Relaxed structures from a DFT study of these cases:
- an N dangling bond (backed by two Si) with added H near the interface of Si3N4 on Si(001)
- an N dangling bond (backed by two Si) near the interface of Si3N4 on Si(001)

They can include metastable forms and reference structures, such as a clean host or a free molecule. Learned potentials proposed many of the starting structures, and made any amorphous part.

A periodic cell (H18N72Si163, charge +2), relaxed in HSE06:
253
Lattice="11.5491 0 0 0 11.5491 0 0.5542 0.4135 28.1478" pbc="T T T"
N 6.856 3.53 0.031
N 11.408 5.03 0.099
Si 6.583 8.942 0.06
N 6.569 10.629 0.131
H 0.071 6.007 0.251
N 4.043 3.959 0.446
N 4.166 0.243 0.561
Si 9.719 0.461 0.807
Si 9.934 4.546 0.987
Si 9.742 8.469 0.96
Si 2.489 3.492 1.143
Si 5.637 3.806 1.214
Si 2.561 11.541 1.237
Si 2.825 7.733 1.348
Si 5.646 11.416 1.411
Si 5.219 7.832 1.564
Si 9.969 2.366 2.229
Si 2.13 5.67 2.353
Si 9.778 6.386 2.375
Si 5.888 5.804 2.52
Si 9.638 10.204 2.478
Si 5.987 1.921 2.58
Si 2.172 9.654 2.577
Si 2.274 1.826 2.701
Si 5.712 9.684 2.935
Si 8.032 2.161 3.729
Si 0.186 6.05 3.708
Si 0.205 2.147 3.794
Si 7.879 6.047 3.776
Si 0.103 9.885 3.767
Si 3.967 5.767 3.896
Si 7.826 9.848 3.948
Si 4.145 1.931 4.064
Si 3.836 9.736 4.227
Si 0.177 4.104 5.12
Si 7.925 4.075 5.125
Si 0.164 7.925 5.14
Si 0.16 0.221 5.198
Si 7.888 0.266 5.227
Si 7.848 7.886 5.239
Si 4.043 3.924 5.316
Si 3.941 7.697 5.318
Si 3.994 0.121 5.5
Si 9.82 4.05 6.527
Si 9.8 0.174 6.604
Si 2.054 4.023 6.574
Si 6.018 4.021 6.576
Si 2.013 7.84 6.615
Si 5.922 7.832 6.595
Si 9.803 7.856 6.551
Si 2.001 0.194 6.696
Si 6.004 0.175 6.685
Si 9.795 2.139 7.927
Si 9.8 5.948 7.936
Si 2.021 2.142 7.997
Si 5.964 2.126 7.991
Si 2.04 5.927 7.965
Si 5.958 5.931 7.963
Si 5.957 9.744 7.973
Si 2.054 9.757 7.98
Si 9.793 9.76 7.954
Si 3.989 2.135 9.304
Si 7.893 2.123 9.332
Si 3.996 5.946 9.287
Si 11.693 5.924 9.341
Si 7.877 5.951 9.315
Si 7.868 9.724 9.339
Si 4.006 9.757 9.308
Si 11.666 2.134 9.361
Si 11.701 9.732 9.357
Si 3.999 0.161 10.602
Si 7.88 11.696 10.624
Si 11.697 11.704 10.639
Si 3.97 4.058 10.68
Si 7.837 4.059 10.698
Si 11.679 4.051 10.742
Si 4 7.831 10.705
Si 7.857 7.819 10.755
Si 11.707 7.805 10.755
Si 5.929 0.208 11.932
Si 5.881 4.083 12.043
Si 9.793 11.623 11.998
Si 2.085 11.723 11.968
Si 9.739 4.047 12.067
Si 2.076 4.064 12.088
Si 2.101 7.808 12.126
Si 5.898 7.817 12.112
Si 9.785 7.77 12.131
Si 9.749 2.038 13.242
Si 2.128 2.085 13.337
Si 5.876 2.123 13.307
Si 2.077 9.821 13.349
Si 5.976 9.857 13.289
Si 9.82 9.716 13.434
Si 2.087 5.908 13.603
Si 5.831 5.906 13.576
Si 9.717 5.879 13.572
Si 11.68 1.976 14.521
Si 7.83 2.001 14.553
Si 4.047 10.019 14.593
Si 7.845 9.732 14.708
Si 4.018 2.22 14.759
Si 11.785 9.683 14.846
Si 7.748 5.817 14.947
Si 11.669 5.808 14.934
Si 3.956 5.896 15.134
Si 11.684 3.707 16.048
Si 3.99 8.212 16.02
Si 7.815 11.704 15.963
Si 11.6 11.738 16.004
Si 4 0.329 16.107
Si 7.868 3.712 16.113
Si 7.586 7.863 16.145
Si 11.499 7.735 16.304
Si 4.01 3.796 16.581
Si 2.155 9.136 17.134
H 9.578 9.752 17.179
Si 1.955 0.419 17.33
Si 9.665 0.631 17.314
Si 9.81 3.1 17.3
Si 9.5 8.261 17.38
Si 5.984 11.719 17.422
Si 5.763 8.57 17.509
N 1.058 7.964 17.649
Si 6.197 3.214 17.702
Si 1.788 3.306 17.665
N 5.975 10.152 18.23
N 2.05 10.466 18.208
N 6.253 1.543 18.511
N 1.615 1.704 18.472
H 6.288 6.642 18.645
N 5.612 7.396 18.775
N 9.883 3.941 18.889
N 1.325 4.45 18.892
H 6.738 10.089 18.913
N 6.79 4.29 18.993
N 2.625 6.549 19.304
Si 1.31 7.536 19.284
N 4.323 4.962 19.434
Si 9.951 11.101 19.43
N 11.16 9.821 19.535
Si 4.292 6.698 19.586
Si 8.338 3.99 19.701
Si 9.825 8.662 19.666
Si 11.393 4.222 19.768
H 11.58 7.01 19.804
Si 1.26 10.207 19.761
Si 2.66 4.939 19.909
Si 0.78 1.392 20.026
N 10.694 0.845 20.209
N 8.773 10.043 20.161
Si 6.455 1.654 20.259
Si 5.591 4.279 20.308
N 1.975 8.791 20.305
H 10.057 1.615 20.389
N 7.897 2.542 20.652
N 0.524 2.91 20.678
N 5.235 2.723 20.829
H 4.12 10.543 20.768
N 1.605 11.563 20.794
N 9.286 7.723 21.022
H 6.219 8.67 20.99
N 8.465 4.982 21.116
N 11.057 5.102 21.263
N 4.196 7.261 21.254
N 5.921 0.484 21.501
Si 3.129 8.553 21.548
Si 8.394 9.185 21.642
N 2.921 4.61 21.653
Si 9.641 6.124 21.71
N 3.942 10.253 21.737
N 5.759 5.18 21.757
H 6.52 5.835 21.848
N 6.659 9.177 21.754
Si 8.357 3.539 22.029
Si 11.282 3.496 22.052
Si 4.926 1.78 22.21
Si 4.209 5.79 22.218
Si 2.609 11.56 22.228
N 3.197 1.63 22.284
Si 5.774 10.52 22.327
N 9.842 2.756 22.408
H 11.543 8.845 22.488
Si 2.506 3.223 22.702
H 11.024 11.641 22.813
N 11.328 7.99 22.984
N 2.429 8.319 23.013
N 0.867 3.088 23.207
N 9.001 9.524 23.252
N 9.346 6.39 23.441
N 8.032 3.78 23.723
N 5.463 1.994 23.838
Si 1.185 7.52 23.807
Si 9.863 8.063 23.841
N 2.147 10.941 23.804
N 10.917 11.538 23.819
N 8.256 0.935 23.868
Si 9.156 2.401 23.938
N 4.198 6.041 23.918
N 1.425 5.879 24.015
N 6.087 10.801 24.008
N 3.165 3.596 24.225
Si 9.262 11.071 24.201
H 4.381 7.921 24.327
H 0.618 5.4 24.402
Si 2.677 9.344 24.365
Si 6.626 0.869 24.472
Si 8.416 5.305 24.499
Si 2.841 5.24 24.728
N 4.312 8.877 24.669
Si 12.034 2.804 24.832
Si 0.818 11.608 24.787
N 7.065 6.292 24.874
Si 4.473 2.817 25.036
Si 5.497 5.673 24.992
N 10.337 2.534 25.083
N 1.422 8.483 25.257
Si 5.592 9.764 25.324
N 1.329 1.543 25.532
N 10.136 8.411 25.547
N 5.234 4.166 25.747
N 11.982 4.163 25.858
N 8.828 10.831 25.864
N 9.129 4.874 26.029
N 11.939 10.742 26.138
N 6.599 1.001 26.197
Si 11.689 9.065 26.242
N 3.938 1.769 26.297
Si 10.358 3.751 26.261
N 6.997 8.836 26.279
Si 6.789 7.069 26.439
Si 8.841 9.219 26.359
N 2.828 5.341 26.459
N 5.202 6.535 26.541
N 4.755 10.606 26.512
Si 5.045 0.661 26.996
Si 2.327 1.751 26.954
H 4.064 10.064 27.011
Si 4.456 5.073 27.05
Si 8.021 11.932 27.053
Si 1.43 4.603 27.154
H 10.369 3.259 27.64
Si 8.587 5.073 27.695
N 7.801 6.578 27.686
Si 12.017 11.097 27.827
N 9.054 1.336 27.898
N 2.067 3.212 27.933
N 11.618 9.268 28.002
N 2.052 11.912 27.992
H 7.753 2.978 28.132
H 8.391 7.308 28.073
H 3.007 8.32 28.062
N 8.86 8.987 28.059

A periodic cell (H18N72Si163), relaxed in r2SCAN:
253
Lattice="11.5491 0 0 0 11.5491 0 0.5542 0.4135 28.1478" pbc="T T T"
N 6.85 3.531 0.021
N 11.4 5.052 0.077
Si 6.592 8.95 0.064
N 6.583 10.638 0.129
H 0.098 6.014 0.275
N 4.038 3.953 0.435
N 4.172 0.25 0.553
Si 9.726 0.468 0.804
Si 9.931 4.556 0.98
Si 9.747 8.467 0.963
Si 2.48 3.493 1.138
Si 5.633 3.805 1.21
Si 2.564 11.544 1.232
Si 2.821 7.737 1.323
Si 5.653 11.424 1.408
Si 5.219 7.834 1.548
Si 9.972 2.371 2.23
Si 2.126 5.679 2.347
Si 9.774 6.386 2.378
Si 5.884 5.806 2.516
Si 9.637 10.203 2.477
Si 5.989 1.924 2.58
Si 2.168 9.653 2.565
Si 2.271 1.827 2.696
Si 5.712 9.684 2.927
Si 8.032 2.16 3.733
Si 0.183 6.048 3.712
Si 0.205 2.143 3.797
Si 7.874 6.044 3.779
Si 0.102 9.882 3.768
Si 3.962 5.767 3.895
Si 7.824 9.844 3.949
Si 4.14 1.927 4.061
Si 3.834 9.73 4.22
Si 0.177 4.098 5.126
Si 7.924 4.071 5.132
Si 0.161 7.921 5.148
Si 0.16 0.215 5.204
Si 7.885 0.26 5.232
Si 7.844 7.882 5.246
Si 4.037 3.92 5.312
Si 3.936 7.696 5.323
Si 3.991 0.114 5.498
Si 9.82 4.042 6.536
Si 9.8 0.165 6.611
Si 2.054 4.015 6.584
Si 6.009 4.015 6.575
Si 2.01 7.833 6.626
Si 5.916 7.825 6.604
Si 9.8 7.849 6.561
Si 2.002 0.185 6.704
Si 5.997 0.167 6.69
Si 9.796 2.128 7.939
Si 9.799 5.937 7.947
Si 2.021 2.132 8.008
Si 5.957 2.122 7.991
Si 2.039 5.917 7.978
Si 5.949 5.919 7.967
Si 2.05 9.749 7.995
Si 5.952 9.736 7.986
Si 9.791 9.753 7.967
Si 3.99 2.123 9.318
Si 7.884 2.11 9.333
Si 3.993 5.936 9.305
Si 7.867 5.936 9.317
Si 4.002 9.747 9.327
Si 11.668 2.119 9.38
Si 11.692 5.917 9.357
Si 7.863 9.712 9.352
Si 11.698 9.722 9.376
Si 3.998 11.701 10.624
Si 7.876 11.69 10.633
Si 3.967 4.044 10.698
Si 7.836 4.043 10.701
Si 3.991 7.818 10.727
Si 11.694 11.69 10.666
Si 11.683 4.041 10.76
Si 7.854 7.795 10.761
Si 11.7 7.795 10.777
Si 5.93 0.177 11.954
Si 9.776 11.587 12.01
Si 2.09 11.695 11.995
Si 9.737 4.034 12.078
Si 2.079 4.056 12.119
Si 5.886 4.067 12.054
Si 5.899 7.803 12.122
Si 9.767 7.776 12.139
Si 2.093 7.809 12.152
Si 9.751 2.015 13.24
Si 5.872 2.104 13.315
Si 5.967 9.827 13.324
Si 2.121 2.067 13.358
Si 2.091 9.807 13.399
Si 9.88 9.703 13.464
Si 2.091 5.906 13.637
Si 5.818 5.89 13.583
Si 9.717 5.875 13.575
Si 11.668 1.956 14.545
Si 7.832 1.986 14.556
Si 7.871 9.71 14.688
Si 4.059 9.922 14.661
Si 4.018 2.179 14.779
Si 7.746 5.823 14.945
Si 0.31 9.681 14.946
Si 11.656 5.812 14.958
Si 3.977 5.929 15.168
Si 11.688 3.706 16.043
Si 7.807 11.679 15.955
Si 11.584 11.721 16.026
Si 3.976 0.281 16.114
Si 7.875 3.714 16.102
Si 7.594 7.862 16.156
Si 3.969 8.165 16.169
Si 11.473 7.736 16.31
Si 4.007 3.793 16.565
Si 2.05 9.316 16.949
H 9.564 9.693 17.246
Si 9.645 0.632 17.313
Si 9.814 3.099 17.295
Si 1.945 0.399 17.366
Si 9.493 8.193 17.393
Si 5.97 11.701 17.408
Si 5.8 8.544 17.502
N 1.027 8.07 17.607
Si 6.195 3.214 17.683
Si 1.79 3.307 17.662
N 5.995 10.142 18.234
N 2.082 10.504 18.301
N 6.255 1.537 18.5
N 1.609 1.723 18.492
H 6.389 6.663 18.724
N 5.702 7.411 18.835
N 9.89 3.956 18.891
N 1.326 4.475 18.884
H 6.793 10.092 18.88
N 6.797 4.29 18.988
N 2.664 6.583 19.22
Si 1.342 7.572 19.187
N 4.338 4.981 19.435
Si 9.935 11.108 19.432
Si 4.322 6.723 19.547
N 11.143 9.836 19.58
Si 8.344 3.996 19.69
H 11.635 6.988 19.722
Si 9.823 8.66 19.659
Si 11.403 4.247 19.762
Si 1.261 10.212 19.773
Si 2.667 4.984 19.868
Si 0.765 1.4 20.031
N 10.669 0.864 20.214
Si 6.459 1.649 20.238
N 8.746 10.047 20.161
H 10.031 1.647 20.322
Si 5.598 4.287 20.299
N 1.933 8.775 20.331
N 7.901 2.539 20.648
N 0.519 2.926 20.677
H 4.101 10.542 20.749
N 5.242 2.728 20.818
N 1.558 11.573 20.845
N 9.283 7.728 21.036
H 6.224 8.694 20.95
N 8.462 4.986 21.115
N 4.185 7.263 21.237
N 11.06 5.121 21.269
N 5.925 0.485 21.495
Si 3.111 8.548 21.528
N 2.913 4.632 21.637
Si 8.381 9.186 21.631
Si 9.639 6.13 21.699
N 3.932 10.257 21.726
N 5.764 5.176 21.767
H 6.51 5.855 21.84
N 6.643 9.16 21.757
Si 8.348 3.541 22.02
Si 11.279 3.51 22.044
Si 4.927 1.785 22.191
Si 4.207 5.802 22.199
Si 2.599 11.57 22.225
N 3.199 1.641 22.283
Si 5.763 10.517 22.307
N 9.84 2.774 22.415
H 11.538 8.834 22.426
Si 2.502 3.237 22.678
H 11.039 11.622 22.797
N 11.333 8.015 22.987
N 2.447 8.321 23.019
N 0.864 3.097 23.204
N 8.986 9.524 23.256
N 9.357 6.388 23.443
N 8.016 3.782 23.725
N 5.464 2.001 23.827
Si 1.189 7.535 23.795
Si 9.864 8.069 23.832
N 2.166 10.945 23.82
N 10.925 11.53 23.807
N 8.256 0.936 23.857
Si 9.149 2.407 23.931
N 4.196 6.051 23.909
N 1.416 5.89 24.003
N 6.081 10.805 23.997
N 3.163 3.609 24.21
Si 9.264 11.072 24.185
H 4.397 7.919 24.313
H 0.597 5.406 24.353
Si 2.691 9.342 24.368
Si 6.625 0.873 24.455
Si 8.415 5.308 24.489
Si 2.834 5.252 24.71
N 4.322 8.866 24.684
Si 12.026 2.803 24.821
Si 0.823 11.603 24.78
N 7.066 6.303 24.864
Si 4.472 2.829 25.016
Si 5.497 5.679 24.977
N 10.329 2.521 25.085
N 1.434 8.48 25.265
Si 5.596 9.769 25.313
N 1.324 1.546 25.527
N 10.142 8.406 25.547
N 5.243 4.17 25.737
N 11.974 4.163 25.85
N 8.839 10.837 25.859
N 9.123 4.87 26.025
N 11.936 10.742 26.137
N 6.605 1.009 26.187
Si 11.698 9.059 26.242
N 3.937 1.784 26.288
Si 10.352 3.747 26.253
N 7.004 8.842 26.273
N 2.827 5.345 26.446
Si 6.789 7.076 26.43
Si 8.849 9.222 26.352
N 5.204 6.541 26.539
N 4.759 10.618 26.503
Si 2.324 1.758 26.942
Si 5.045 0.676 26.984
Si 4.457 5.077 27.039
H 4.071 10.074 27.008
Si 8.028 11.939 27.041
Si 1.424 4.614 27.139
H 10.377 3.272 27.635
Si 8.586 5.074 27.689
N 7.803 6.581 27.676
Si 12.022 11.098 27.823
N 9.06 1.347 27.889
N 2.054 3.218 27.924
H 3.002 8.326 28.036
N 11.629 9.263 28.007
N 2.06 11.915 27.98
H 7.749 2.978 28.124
H 8.394 7.307 28.07
N 8.869 8.992 28.056
